Trigonal Sr3CaPt6Cu2 from first principles

Sr3CaPt6Cu2 was derived from Ca2Pt3Cu (R-3m; itself a constructed crystal) by replacing 75% of the Ca by Sr in an ordered pattern.

How was it computed?
r2SCAN: meta-GGA DFT, gave the structure
PBEsol: plane-wave DFT, relaxed for itself
PET-OMat-S: machine-learned potential, relaxed for itself

Computing times, on virtual CPUs of a shared AMD EPYC server
Method | k-points | One run
r2SCAN | 7×7×7 | 3.2 min on 1 CPU
PBEsol | 7×7×7 | 2 min on 1 CPU
r2SCAN+SOC | 7×7×7 | 2.2 min on 4 CPUs
PET-OMat-S | n/a | under 1 s on 1 CPU
One run is the wall time to compute the 12-atom cell from scratch, at fixed geometry with those k-points, plus any analysis of its bands, orbitals and charges, which differs between methods.

The density of states is a broadened average over interpolated bands, and can be 20% or more from the value at the Fermi level itself.

Where are the atoms?
The crystal is trigonal (R3m). Its primitive cell in extended XYZ format, in Å:
12
Lattice="-2.7839 4.8218 0 2.7839 4.8218 0 0 -3.2145 -8.5347" pbc="T T T"
Sr 0 6.429 -3.745
Sr 0 0 -7.984
Sr 0 6.429 -0.529
Ca 0 0 -4.787
Cu 0 6.429 -8.534
Cu 0 3.215 -4.275
Pt 0 4.825 -6.373
Pt 0 1.6 -2.167
Pt -1.395 2.409 -6.373
Pt 1.398 4.022 -2.167
Pt 1.395 2.409 -6.373
Pt -1.398 4.022 -2.167

What is known of its stability?
At 0 K, r2SCAN finds no imaginary vibration at the zone centre. Its r2SCAN energy of mixing from Ca2Pt3Cu and Sr2Pt3Cu in the R-3m structure is +5 meV/atom.

What does the calculation predict?
Property | r2SCAN | PBEsol | PET-OMat-S
Formation energy (eV/atom) | −0.803 | −0.715 | −0.744
Volume per atom (Å³) | 19.09 | 18.63 | 19.56
Bulk modulus (GPa) | n/a | 121 | 103
Density of states within 0.4 eV of E_F (states/eV per atom) | 0.43 | 0.47 | n/a
Shear modulus (GPa) | n/a | 51 | 45
Debye temperature from elasticity (K) | n/a | 261 | 246

It has no band gap in r2SCAN.